Relaxed structures from a DFT study of these cases:
- HfCl4 adsorbed on a full inhibitor layer of HCOOH (bound by HCOOH + OH* → CHO2* + H2O; 6.7 per nm²) on amorphous HfO2 with 6.7 OH per nm²
- the reaction [CHO2]* + HfCl4 → Cl* + [CHO2]HfCl3* at a full inhibitor layer of HCOOH (bound by HCOOH + OH* → CHO2* + H2O; 6.7 per nm²) on amorphous HfO2 with 6.7 OH per nm²
- the reaction HfCl4 → HfCl3* + Cl* at a full inhibitor layer of HCOOH (bound by HCOOH + OH* → CHO2* + H2O; 6.7 per nm²) on amorphous HfO2 with 6.7 OH per nm²
- HfCl4 adsorbed on a full inhibitor layer of HCOOH (bound by HCOOH + OH* → CHO2* + H2O; 6.7 per nm²), less one molecule per cell, on amorphous HfO2 with 6.7 OH per nm²
- the reaction [CHO2]* + HfCl4 → Cl* + [CHO2]HfCl3* at a full inhibitor layer of HCOOH (bound by HCOOH + OH* → CHO2* + H2O; 6.7 per nm²), less one molecule per cell, on amorphous HfO2 with 6.7 OH per nm²
- the reaction HfCl4 → HfCl3* + Cl* at a full inhibitor layer of HCOOH (bound by HCOOH + OH* → CHO2* + H2O; 6.7 per nm²), less one molecule per cell, on amorphous HfO2 with 6.7 OH per nm²
- the reaction O-H* + HfCl4 → O-HfCl3* + HCl at a full inhibitor layer of HCOOH (bound by HCOOH + OH* → CHO2* + H2O; 6.7 per nm²), less one molecule per cell, on amorphous HfO2 with 6.7 OH per nm²

They can include metastable forms and reference structures, such as a clean host or a free molecule. Learned potentials proposed many of the starting structures, and made any amorphous part.

A slab (C7Cl4H14Hf29O70), relaxed in r2SCAN+rVV10 with the first 49 atoms held:
124
Lattice="11.0452 0 0 -0.3012 10.8186 0 0 0 30" pbc="T T F"
H 3.936 6.808 6
O 4.147 7.473 6.655
H 0.503 1.544 7.021
H 2.618 3.776 7.005
O 1.034 0.885 7.479
O 1.971 3.436 7.627
H 6.892 8.544 7.691
O 1.544 9.102 7.87
O 9.528 8.735 8.066
Hf 3.057 7.979 8.209
H 4.377 10.627 8.22
O 2.018 6.307 8.3
O 4.565 9.685 8.312
O 6.901 8.257 8.61
Hf -0.088 9.996 8.559
O 10.165 4.413 8.75
Hf 2.333 1.742 8.914
O 4.261 1.958 8.916
Hf 1.026 4.792 8.981
H 6.879 6.044 8.958
O 9.872 0.572 9.287
O 6.962 5.309 9.578
O 7.571 2.533 9.751
Hf 8.725 8.243 9.782
O 1.72 0.124 9.932
Hf 5.617 9.168 10.042
O 1.548 3.061 10.13
Hf 8.717 4.309 10.109
O 3.958 7.954 10.117
Hf 5.618 2.347 10.356
O 9.403 6.454 10.389
O 10.53 9.066 10.431
O 5.564 0.263 10.567
Hf 8.797 1.012 10.78
O 7.66 9.826 10.836
O 0.983 5.385 10.872
O 5.046 4.194 10.951
O 6.887 7.56 10.973
O 9.74 2.813 11.216
Hf 6.206 5.764 11.69
O 1.466 8.172 11.661
Hf 0.733 10.249 11.7
Hf -0.152 6.857 11.828
Hf 0.517 3.438 11.92
O 7.726 4.499 11.956
O 4.279 2.079 12.061
O 6.846 1.814 12.203
Hf 3.387 7.977 12.179
O 5.192 9.052 12.168
O 9.93 0.179 12.258
O 0.986 1.474 12.322
O 4.169 6.124 12.373
O 2.785 10.187 12.538
Hf 5.216 0.313 12.648
O 10.328 5.049 12.643
Hf 4.026 3.942 12.792
O 9.387 8.111 12.773
Hf 7.368 8.701 12.773
O 2.077 4.024 13.206
O 6.757 6.896 13.493
Hf 7.452 3.189 13.594
O 5.774 4.33 13.644
O 6.686 10.454 13.57
O 0.398 9.9 13.67
Hf 10.724 1.053 13.947
O 0.424 6.925 13.919
O -0.045 3.105 14.137
O 2.988 8.159 14.247
O 8.807 1.752 14.286
O 4.365 0.236 14.537
O 8.286 4.831 14.626
Hf 2.204 10.095 14.633
Hf 10.313 5.102 14.661
Hf 10.139 8.612 14.706
O 3.813 3.015 14.804
O 7.982 8.725 14.901
O 1.583 1.139 14.985
O 6.447 1.916 15.043
Hf 1.795 3.17 15.147
H 5.823 4.842 15.248
Hf 7.926 0.18 15.258
Hf 7.569 6.651 15.366
O 9.615 10.542 15.354
Hf 1.835 6.964 15.465
O 1.1 5.043 15.624
O 9.588 6.826 15.56
O 0.96 8.787 15.825
Hf 4.735 1.623 15.903
O 3.538 6.021 15.922
O 6.139 5.245 16.112
O 5.902 10.081 16.335
O 5.723 7.841 16.462
O 9.824 4.068 16.603
O 3 10.727 16.724
C 5.394 9.032 16.771
O 0.563 2.745 16.934
O 7.942 1.037 17.249
O 3.242 2.636 17.246
C 10.508 3.266 17.27
Hf 4.743 6.023 17.37
O 7.984 6.96 17.543
H 4.587 9.125 17.498
O 5.877 1.799 17.725
O 1.472 6.95 17.667
C 2.571 10.548 17.909
C 7.091 1.591 17.991
H 1.637 9.981 18.027
C 3.162 3.441 18.204
H 10.114 2.967 18.254
O 3.963 4.396 18.391
O 3.508 7.337 18.509
C 2.243 7.163 18.615
C 7.463 6.734 18.654
O 6.299 6.277 18.833
O 3.492 0.162 18.893
H 2.335 3.32 18.91
H 7.437 1.928 18.977
H 8.055 6.954 19.552
H 1.83 7.218 19.629
Cl 5.76 9.77 20.004
Hf 3.805 10.709 20.959
Cl 4.007 2.228 21.08
Cl 1.779 9.513 21.134
Cl 4.453 10.338 23.166

A slab (C7Cl4H14Hf29O70), relaxed in r2SCAN+rVV10 with the first 49 atoms held:
124
Lattice="11.0452 0 0 -0.3012 10.8186 0 0 0 30" pbc="T T F"
H 3.936 6.808 6
O 4.147 7.473 6.655
H 0.503 1.544 7.021
H 2.618 3.776 7.005
O 1.034 0.885 7.479
O 1.971 3.436 7.627
H 6.892 8.544 7.691
O 1.544 9.102 7.87
O 9.528 8.735 8.066
Hf 3.057 7.979 8.209
H 4.377 10.627 8.22
O 2.018 6.307 8.3
O 4.565 9.685 8.312
O 6.901 8.257 8.61
Hf -0.088 9.996 8.559
O 10.165 4.413 8.75
Hf 2.333 1.742 8.914
O 4.261 1.958 8.916
Hf 1.026 4.792 8.981
H 6.879 6.044 8.958
O 9.872 0.572 9.287
O 6.962 5.309 9.578
O 7.571 2.533 9.751
Hf 8.725 8.243 9.782
O 1.72 0.124 9.932
Hf 5.617 9.168 10.042
O 1.548 3.061 10.13
Hf 8.717 4.309 10.109
O 3.958 7.954 10.117
Hf 5.618 2.347 10.356
O 9.403 6.454 10.389
O 10.53 9.066 10.431
O 5.564 0.263 10.567
Hf 8.797 1.012 10.78
O 7.66 9.826 10.836
O 0.983 5.385 10.872
O 5.046 4.194 10.951
O 6.887 7.56 10.973
O 9.74 2.813 11.216
Hf 6.206 5.764 11.69
O 1.466 8.172 11.661
Hf 0.733 10.249 11.7
Hf -0.152 6.857 11.828
Hf 0.517 3.438 11.92
O 7.726 4.499 11.956
O 4.279 2.079 12.061
O 6.846 1.814 12.203
Hf 3.387 7.977 12.179
O 5.192 9.052 12.168
O 9.93 0.178 12.259
O 0.985 1.474 12.322
O 4.169 6.124 12.373
O 2.786 10.187 12.539
Hf 5.216 0.313 12.648
O 10.329 5.048 12.643
Hf 4.026 3.942 12.793
O 9.387 8.112 12.773
Hf 7.369 8.701 12.773
O 2.077 4.022 13.208
O 6.757 6.896 13.492
Hf 7.452 3.189 13.594
O 5.774 4.33 13.645
O 6.687 10.455 13.57
O 0.398 9.9 13.67
Hf 10.724 1.052 13.947
O 0.425 6.924 13.919
O -0.045 3.104 14.137
O 2.987 8.158 14.246
O 8.807 1.752 14.286
O 4.365 0.236 14.538
O 8.287 4.832 14.623
Hf 2.205 10.093 14.633
Hf 10.313 5.102 14.66
Hf 10.139 8.613 14.706
O 3.813 3.016 14.807
O 7.982 8.724 14.902
O 1.584 1.138 14.984
O 6.446 1.916 15.043
Hf 1.794 3.168 15.148
H 5.825 4.844 15.239
Hf 7.926 0.181 15.258
Hf 7.571 6.651 15.364
O 9.615 10.542 15.354
Hf 1.835 6.963 15.466
O 1.1 5.042 15.627
O 9.59 6.826 15.56
O 0.96 8.786 15.825
Hf 4.735 1.622 15.903
O 3.539 6.022 15.919
O 6.14 5.247 16.105
O 5.904 10.083 16.337
O 5.721 7.844 16.463
O 9.82 4.069 16.602
O 3.002 10.722 16.725
C 5.401 9.035 16.781
O 0.553 2.739 16.931
O 7.942 1.043 17.249
O 3.231 2.632 17.243
C 10.499 3.261 17.267
Hf 4.746 6.024 17.365
O 7.983 6.958 17.542
H 4.608 9.13 17.523
O 5.875 1.8 17.725
O 1.475 6.951 17.669
C 2.567 10.538 17.907
C 7.091 1.596 17.99
H 1.635 9.966 18.018
H 10.104 2.959 18.249
C 3.148 3.456 18.186
O 3.97 4.392 18.377
O 3.513 7.339 18.505
C 2.249 7.164 18.615
C 7.464 6.729 18.653
O 6.3 6.274 18.834
O 3.48 0.152 18.896
H 2.299 3.371 18.869
H 7.437 1.94 18.973
H 8.061 6.942 19.55
H 1.837 7.218 19.629
Cl 5.758 9.792 20.018
Cl 3.948 2.248 21.05
Hf 3.797 10.729 20.963
Cl 1.805 9.486 21.164
Cl 4.469 10.425 23.173

A slab (C7H14Hf28O70), relaxed in r2SCAN+rVV10 with the first 49 atoms held:
119
Lattice="11.0452 0 0 -0.3012 10.8186 0 0 0 27.5" pbc="T T F"
H 3.936 6.808 6
O 4.147 7.473 6.655
H 0.503 1.544 7.021
H 2.618 3.776 7.005
O 1.034 0.885 7.479
O 1.971 3.436 7.627
H 6.892 8.544 7.691
O 1.544 9.102 7.869
O 9.528 8.735 8.066
Hf 3.057 7.979 8.209
H 4.377 10.627 8.22
O 2.018 6.307 8.3
O 4.565 9.685 8.312
O 6.901 8.257 8.61
Hf -0.088 9.996 8.559
O 10.165 4.413 8.75
Hf 2.333 1.742 8.914
O 4.261 1.958 8.916
Hf 1.026 4.792 8.981
H 6.879 6.044 8.958
O 9.872 0.572 9.287
O 6.962 5.309 9.578
O 7.571 2.533 9.751
Hf 8.725 8.243 9.782
O 1.72 0.124 9.932
Hf 5.617 9.168 10.042
O 1.548 3.061 10.13
Hf 8.717 4.309 10.109
O 3.958 7.954 10.117
Hf 5.618 2.347 10.356
O 9.403 6.454 10.389
O 10.53 9.066 10.431
O 5.564 0.263 10.567
Hf 8.797 1.012 10.78
O 7.66 9.826 10.836
O 0.983 5.385 10.872
O 5.046 4.194 10.951
O 6.887 7.56 10.973
O 9.74 2.813 11.215
Hf 6.206 5.764 11.69
O 1.466 8.172 11.661
Hf 0.733 10.249 11.7
Hf -0.152 6.857 11.828
Hf 0.517 3.438 11.92
O 7.726 4.499 11.956
O 4.279 2.079 12.061
O 6.846 1.814 12.203
Hf 3.387 7.977 12.179
O 5.192 9.052 12.168
O 9.934 0.184 12.258
O 0.987 1.481 12.324
O 4.172 6.128 12.372
O 2.786 10.189 12.541
Hf 5.214 0.313 12.644
O 10.325 5.048 12.644
Hf 4.018 3.939 12.787
O 9.383 8.115 12.769
Hf 7.366 8.699 12.771
O 2.071 4.049 13.211
O 6.755 6.892 13.492
Hf 7.44 3.185 13.594
O 5.766 4.333 13.646
O 6.694 10.455 13.562
O 0.4 9.911 13.675
O 0.418 6.928 13.916
Hf 10.73 1.06 13.951
O -0.035 3.111 14.152
O 8.807 1.763 14.283
O 2.98 8.154 14.252
O 4.392 0.199 14.532
O 8.281 4.827 14.634
O 3.809 2.959 14.74
Hf 10.31 5.098 14.661
Hf 10.132 8.619 14.699
Hf 2.212 10.105 14.654
O 7.971 8.717 14.905
O 1.58 1.154 14.989
O 6.435 1.893 15.036
Hf 7.915 0.193 15.247
Hf 1.812 3.19 15.159
H 5.8 4.856 15.218
Hf 7.568 6.643 15.358
O 9.603 10.546 15.352
Hf 1.82 6.974 15.46
O 1.085 5.061 15.635
O 9.583 6.829 15.558
O 0.94 8.787 15.819
Hf 4.706 1.598 15.897
O 3.516 5.993 15.92
O 6.111 5.252 16.093
O 5.938 10.087 16.39
O 5.695 7.858 16.537
O 9.833 4.054 16.614
O 3.024 10.754 16.701
C 5.412 9.06 16.856
O 0.598 2.766 16.958
O 7.954 1.121 17.23
O 3.299 2.825 17.161
C 10.535 3.273 17.287
Hf 4.717 6.012 17.357
O 7.971 6.862 17.55
H 4.634 9.191 17.614
O 5.882 1.876 17.704
O 1.517 7.044 17.692
H 1.391 10.209 17.768
C 2.36 10.728 17.848
C 7.113 1.732 17.934
H 10.151 2.98 18.278
C 3.342 3.347 18.306
O 3.889 4.455 18.538
O 3.57 7.376 18.522
C 2.294 7.34 18.609
C 7.484 6.54 18.651
O 6.306 6.131 18.847
O 3.079 0.384 18.879
H 7.487 2.191 18.86
H 2.884 2.812 19.144
H 8.134 6.623 19.535
H 1.873 7.599 19.59

A slab (C7Cl3H13Hf29O70), relaxed in r2SCAN+rVV10 with the first 49 atoms held:
122
Lattice="11.0452 0 0 -0.3012 10.8186 0 0 0 30" pbc="T T F"
H 3.936 6.808 6
O 4.147 7.473 6.655
H 0.503 1.544 7.021
H 2.618 3.776 7.005
O 1.034 0.885 7.479
O 1.971 3.436 7.627
H 6.892 8.544 7.691
O 1.544 9.102 7.87
O 9.528 8.735 8.066
Hf 3.057 7.979 8.209
H 4.377 10.627 8.22
O 2.018 6.307 8.3
O 4.565 9.685 8.312
O 6.901 8.257 8.61
Hf -0.088 9.996 8.559
O 10.165 4.413 8.75
Hf 2.333 1.742 8.914
O 4.261 1.958 8.916
Hf 1.026 4.792 8.981
H 6.879 6.044 8.958
O 9.872 0.572 9.287
O 6.962 5.309 9.578
O 7.571 2.533 9.751
Hf 8.725 8.243 9.782
O 1.72 0.124 9.932
Hf 5.617 9.168 10.042
O 1.548 3.061 10.13
Hf 8.717 4.309 10.109
O 3.958 7.954 10.117
Hf 5.618 2.347 10.356
O 9.403 6.454 10.389
O 10.53 9.066 10.431
O 5.564 0.263 10.567
Hf 8.797 1.012 10.78
O 7.66 9.826 10.836
O 0.983 5.385 10.872
O 5.046 4.194 10.951
O 6.887 7.56 10.973
O 9.74 2.813 11.216
Hf 6.206 5.764 11.69
O 1.466 8.172 11.661
Hf 0.733 10.249 11.7
Hf -0.152 6.857 11.828
Hf 0.517 3.438 11.92
O 7.726 4.499 11.956
O 4.279 2.079 12.061
O 6.846 1.814 12.203
Hf 3.387 7.977 12.179
O 5.192 9.052 12.168
O 9.917 0.175 12.265
O 0.969 1.482 12.337
O 4.158 6.122 12.38
O 2.767 10.166 12.526
Hf 5.224 0.315 12.63
O 10.344 5.071 12.668
Hf 7.399 8.72 12.743
Hf 4.039 3.943 12.807
O 9.408 8.092 12.778
O 2.07 4.003 13.208
O 6.769 6.886 13.421
O 6.707 10.461 13.534
Hf 7.42 3.193 13.619
O 5.789 4.353 13.629
O 0.393 9.898 13.683
Hf 10.7 1.056 13.961
O 0.399 6.928 14.001
O -0.076 3.14 14.173
O 8.794 1.75 14.311
O 3.003 8.158 14.267
O 4.305 0.328 14.447
O 8.355 4.784 14.648
Hf 2.203 10.095 14.649
Hf 10.38 5.156 14.668
Hf 10.169 8.594 14.742
O 3.8 3.047 14.816
O 8.009 8.696 14.852
O 1.533 1.149 15.008
O 6.465 1.9 15.133
Hf 1.793 3.153 15.136
Hf 7.556 6.613 15.239
Hf 7.91 0.161 15.252
O 9.607 10.531 15.357
O 1.194 5.071 15.633
Hf 1.954 6.983 15.617
O 9.522 6.819 15.696
O 0.973 8.765 15.85
Hf 4.69 1.591 15.902
O 5.777 9.946 15.999
O 5.877 7.714 16.127
C 5.285 8.845 16.248
O 3.728 6.294 16.253
O 3.054 10.712 16.636
H 4.273 8.819 16.664
O 0.449 2.897 16.911
O 6.97 5.6 16.978
O 9.839 4.402 17.07
O 3.132 2.584 17.228
O 7.722 0.492 17.361
C 10.664 3.54 17.563
Hf 5.043 6.234 17.637
O 4.638 4.12 17.696
O 5.646 1.243 17.804
C 3.487 3.642 17.82
O 1.566 6.898 17.755
C 2.693 10.42 17.879
C 6.769 0.787 18.137
H 2.535 0.441 18.422
O 2.87 9.336 18.377
H 2.744 4.146 18.452
Hf 8.3 5.278 18.499
H 10.614 3.369 18.641
O 8.082 7.446 18.612
O 5.904 7.997 18.65
C 2.199 6.803 18.824
C 7.125 8.23 18.845
O 3.439 6.534 18.961
H 6.924 0.606 19.204
Cl 8.173 3.011 19.246
H 7.39 9.213 19.251
H 1.634 6.934 19.753
Cl 6.268 5.416 19.943
Cl 10.129 5.79 19.949

A slab (C7H14Hf28O70), relaxed in r2SCAN+rVV10 with the first 49 atoms held:
119
Lattice="11.0452 0 0 -0.3012 10.8186 0 0 0 27.5" pbc="T T F"
H 3.936 6.808 6
O 4.147 7.473 6.655
H 0.503 1.544 7.021
H 2.618 3.776 7.005
O 1.034 0.885 7.479
O 1.971 3.436 7.627
H 6.892 8.544 7.691
O 1.544 9.102 7.869
O 9.528 8.735 8.066
Hf 3.057 7.979 8.209
H 4.377 10.627 8.22
O 2.018 6.307 8.3
O 4.565 9.685 8.312
O 6.901 8.257 8.61
Hf -0.088 9.996 8.559
O 10.165 4.413 8.75
Hf 2.333 1.742 8.914
O 4.261 1.958 8.916
Hf 1.026 4.792 8.981
H 6.879 6.044 8.958
O 9.872 0.572 9.287
O 6.962 5.309 9.578
O 7.571 2.533 9.751
Hf 8.725 8.243 9.782
O 1.72 0.124 9.932
Hf 5.617 9.168 10.042
O 1.548 3.061 10.13
Hf 8.717 4.309 10.109
O 3.958 7.954 10.117
Hf 5.618 2.347 10.356
O 9.403 6.454 10.389
O 10.53 9.066 10.431
O 5.564 0.263 10.567
Hf 8.797 1.012 10.78
O 7.66 9.826 10.836
O 0.983 5.385 10.872
O 5.046 4.194 10.951
O 6.887 7.56 10.973
O 9.74 2.813 11.215
Hf 6.206 5.764 11.69
O 1.466 8.172 11.661
Hf 0.733 10.249 11.7
Hf -0.152 6.857 11.828
Hf 0.517 3.438 11.92
O 7.726 4.499 11.956
O 4.279 2.079 12.061
O 6.846 1.814 12.203
Hf 3.387 7.977 12.179
O 5.192 9.052 12.168
O 9.971 0.186 12.243
O 1.019 1.483 12.35
O 4.171 6.133 12.361
O 10.314 5.032 12.636
O 2.83 10.203 12.587
Hf 5.181 0.316 12.679
O 9.369 8.115 12.736
Hf 4.004 3.962 12.76
Hf 7.351 8.696 12.774
O 2.054 4.073 13.197
O 6.753 6.88 13.484
Hf 7.46 3.19 13.563
O 5.768 4.34 13.615
O 6.664 10.451 13.585
O 0.418 9.917 13.674
O 0.4 6.904 13.9
Hf 10.756 1.049 13.96
O 8.831 1.756 14.229
O -0.022 3.099 14.17
O 2.927 8.126 14.218
O 8.285 4.811 14.639
O 4.372 0.266 14.685
O 3.8 3.022 14.673
Hf 10.313 5.098 14.651
Hf 10.113 8.608 14.675
Hf 2.229 10.071 14.67
O 7.957 8.7 14.894
O 6.467 1.905 14.972
O 1.636 1.127 15.075
Hf 7.923 0.22 15.239
Hf 1.813 3.201 15.157
H 5.781 4.867 15.172
Hf 7.563 6.624 15.35
O 9.59 10.544 15.333
O 9.569 6.818 15.54
Hf 1.793 6.99 15.488
O 1.091 5.069 15.635
O 0.813 8.735 15.791
Hf 4.762 1.809 15.889
O 3.522 6.075 15.952
O 6.085 5.235 16.065
O 9.846 4.059 16.625
O 5.772 7.833 16.58
O 6.15 10.049 16.58
O 2.978 9.586 16.724
O 0.621 2.787 16.983
O 3.308 3.237 17.014
O 8.043 1.352 17.123
C 5.729 9.001 17.09
C 10.556 3.293 17.305
Hf 4.733 6.013 17.366
O 3.914 0.725 17.578
O 6.072 2.356 17.56
O 8.013 6.706 17.557
C 7.305 2.163 17.733
O 1.556 7.038 17.734
C 3.198 10.363 17.674
H 5.272 9.064 18.087
C 3.169 3.594 18.218
H 10.179 3.011 18.303
H 7.78 2.769 18.519
C 2.334 7.34 18.647
O 3.611 7.369 18.584
O 3.778 4.582 18.687
C 7.53 6.37 18.654
H 3.04 9.983 18.695
H 2.487 3.033 18.865
O 6.328 6.047 18.869
H 8.208 6.36 19.521
H 1.902 7.609 19.623

A slab (C7Cl4H14Hf29O70), relaxed in r2SCAN+rVV10 with the first 49 atoms held:
124
Lattice="11.0452 0 0 -0.3012 10.8186 0 0 0 30" pbc="T T F"
H 3.936 6.808 6
O 4.147 7.473 6.655
H 0.503 1.544 7.021
H 2.618 3.776 7.005
O 1.034 0.885 7.479
O 1.971 3.436 7.627
H 6.892 8.544 7.691
O 1.544 9.102 7.87
O 9.528 8.735 8.066
Hf 3.057 7.979 8.209
H 4.377 10.627 8.22
O 2.018 6.307 8.3
O 4.565 9.685 8.312
O 6.901 8.257 8.61
Hf -0.088 9.996 8.559
O 10.165 4.413 8.75
Hf 2.333 1.742 8.914
O 4.261 1.958 8.916
Hf 1.026 4.792 8.981
H 6.879 6.044 8.958
O 9.872 0.572 9.287
O 6.962 5.309 9.578
O 7.571 2.533 9.751
Hf 8.725 8.243 9.782
O 1.72 0.124 9.932
Hf 5.617 9.168 10.042
O 1.548 3.061 10.13
Hf 8.717 4.309 10.109
O 3.958 7.954 10.117
Hf 5.618 2.347 10.356
O 9.403 6.454 10.389
O 10.53 9.066 10.431
O 5.564 0.263 10.567
Hf 8.797 1.012 10.78
O 7.66 9.826 10.836
O 0.983 5.385 10.872
O 5.046 4.194 10.951
O 6.887 7.56 10.973
O 9.74 2.813 11.216
Hf 6.206 5.764 11.69
O 1.466 8.172 11.661
Hf 0.733 10.249 11.7
Hf -0.152 6.857 11.828
Hf 0.517 3.438 11.92
O 7.726 4.499 11.956
O 4.279 2.079 12.061
O 6.846 1.814 12.203
Hf 3.387 7.977 12.179
O 5.192 9.052 12.168
O 10.028 0.16 12.212
O 1.045 1.482 12.343
O 4.156 6.135 12.376
O 2.872 10.236 12.519
Hf 5.273 0.347 12.652
O 10.335 5.054 12.671
O 9.343 8.102 12.679
Hf 4.038 3.947 12.766
Hf 7.323 8.674 12.775
O 2.087 4.03 13.166
O 6.728 6.852 13.492
O 6.704 10.471 13.54
Hf 7.491 3.204 13.592
O 5.781 4.321 13.589
O 0.483 9.874 13.731
Hf 10.768 1.047 13.94
O 0.358 6.99 13.951
O 8.856 1.729 14.157
O -0.029 3.114 14.158
O 2.817 8.204 14.21
Hf 2.369 10.258 14.512
O 4.428 0.435 14.603
Hf 10.026 8.579 14.615
O 8.278 4.757 14.714
Hf 10.302 5.148 14.685
O 7.945 8.715 14.824
O 3.819 3.151 14.89
O 1.651 1.165 15.027
O 6.564 1.958 15.037
Hf 1.809 3.23 15.102
Hf 7.964 0.187 15.229
H 5.518 4.891 15.332
O 9.629 10.533 15.27
Hf 7.434 6.57 15.421
O 1.183 5.147 15.544
O 9.456 6.821 15.519
Hf 1.831 7.075 15.589
Hf 4.895 1.869 15.997
O 5.911 5.223 16.168
O 0.405 8.547 16.208
O 3.513 6.388 16.277
O 6.075 10.108 16.384
O 2.854 9.494 16.508
O 6.024 7.859 16.578
O 10.024 4.07 16.666
O 0.841 2.858 16.98
C 5.838 9.025 16.995
O 8.292 1.295 17.071
C 10.757 3.309 17.33
O 3.865 0.598 17.362
O 4.08 3.368 17.474
O 8.11 6.229 17.511
C 3.246 10.206 17.473
O 6.263 1.988 17.719
Hf 4.509 5.628 17.737
C 7.51 1.889 17.846
O 1.141 6.849 17.809
H 5.402 9.106 17.998
Cl 8.664 9.241 17.967
Hf -0.155 8.542 18.15
H 10.402 2.989 18.321
O 2.372 5.095 18.419
H 3.34 9.724 18.447
C 1.34 5.743 18.467
C 7.588 5.843 18.575
H 7.95 2.364 18.735
C 4.145 3.145 18.77
O 6.366 5.642 18.771
Cl 0.775 10.51 18.971
H 3.945 2.131 19.12
H 0.503 5.403 19.082
Cl 4.045 7.446 19.305
H 8.256 5.671 19.431
O 4.404 4.081 19.513
Cl 10.462 7.416 20.216

A slab (C7Cl4H14Hf29O70), relaxed in r2SCAN+rVV10 with the first 49 atoms held:
124
Lattice="11.0452 0 0 -0.3012 10.8186 0 0 0 30" pbc="T T F"
H 3.936 6.808 6
O 4.147 7.473 6.655
H 0.503 1.544 7.021
H 2.618 3.776 7.005
O 1.034 0.885 7.479
O 1.971 3.436 7.627
H 6.892 8.544 7.691
O 1.544 9.102 7.87
O 9.528 8.735 8.066
Hf 3.057 7.979 8.209
H 4.377 10.627 8.22
O 2.018 6.307 8.3
O 4.565 9.685 8.312
O 6.901 8.257 8.61
Hf -0.088 9.996 8.559
O 10.165 4.413 8.75
Hf 2.333 1.742 8.914
O 4.261 1.958 8.916
Hf 1.026 4.792 8.981
H 6.879 6.044 8.958
O 9.872 0.572 9.287
O 6.962 5.309 9.578
O 7.571 2.533 9.751
Hf 8.725 8.243 9.782
O 1.72 0.124 9.932
Hf 5.617 9.168 10.042
O 1.548 3.061 10.13
Hf 8.717 4.309 10.109
O 3.958 7.954 10.117
Hf 5.618 2.347 10.356
O 9.403 6.454 10.389
O 10.53 9.066 10.431
O 5.564 0.263 10.567
Hf 8.797 1.012 10.78
O 7.66 9.826 10.836
O 0.983 5.385 10.872
O 5.046 4.194 10.951
O 6.887 7.56 10.973
O 9.74 2.813 11.216
Hf 6.206 5.764 11.69
O 1.466 8.172 11.661
Hf 0.733 10.249 11.7
Hf -0.152 6.857 11.828
Hf 0.517 3.438 11.92
O 7.726 4.499 11.956
O 4.279 2.079 12.061
O 6.846 1.814 12.203
Hf 3.387 7.977 12.179
O 5.192 9.052 12.168
O 9.951 0.177 12.241
O 0.997 1.484 12.328
O 4.178 6.126 12.386
O 2.806 10.182 12.548
Hf 5.209 0.305 12.654
O 10.346 5.069 12.677
Hf 4.024 3.925 12.75
O 9.384 8.126 12.756
Hf 7.375 8.709 12.763
O 2.088 4.017 13.132
O 6.786 6.875 13.463
Hf 7.489 3.177 13.6
O 5.782 4.3 13.582
O 6.683 10.457 13.566
O 0.421 9.917 13.676
Hf 10.731 1.051 13.945
O 0.382 6.989 13.96
O -0.054 3.125 14.146
O 8.814 1.735 14.263
O 3.006 8.161 14.283
O 4.373 0.334 14.527
O 8.329 4.794 14.689
Hf 10.37 5.17 14.693
Hf 10.147 8.606 14.704
Hf 2.235 10.141 14.661
O 3.804 3.03 14.83
H 5.672 4.887 14.88
O 7.978 8.717 14.878
O 1.547 1.159 15.005
O 6.495 1.939 15.114
Hf 1.813 3.188 15.061
Hf 7.934 0.169 15.26
Hf 7.542 6.638 15.336
O 9.617 10.54 15.342
O 1.277 5.116 15.466
O 9.55 6.847 15.631
Hf 1.87 7.062 15.614
O 5.9 5.351 15.771
O 0.968 8.858 15.847
Hf 4.778 1.662 15.978
O 5.875 10.055 16.265
O 5.916 7.834 16.539
O 3.337 0.049 16.703
O 10.131 4.125 16.705
O 3.466 6.543 16.669
C 5.386 8.984 16.662
O 0.995 2.992 17.047
H 4.421 9.02 17.177
O 7.996 0.895 17.287
O 4.094 3.404 17.342
C 10.938 3.491 17.42
Hf 5.067 5.943 17.467
O 0.808 6.832 17.544
O 7.516 6.197 17.56
O 5.902 1.501 17.821
C 2.671 0.046 17.857
H 1.617 10.064 17.914
C 7.114 1.32 18.084
C 7.57 5.107 18.233
H 10.679 3.333 18.478
C 3.655 3.648 18.492
O 6.53 4.474 18.491
H 8.547 4.76 18.585
O 2.88 0.834 18.743
C 1.012 6.725 18.761
O 3.809 4.83 18.943
H 7.438 1.547 19.108
H 3.15 2.888 19.089
O 2.121 6.943 19.338
H 0.166 6.427 19.398
Cl 5.158 7.384 19.558
Hf 3.271 6.011 20.838
Cl 1.497 4.491 21.154
Cl 4.971 4.741 21.854
Cl 2.918 7.659 22.426
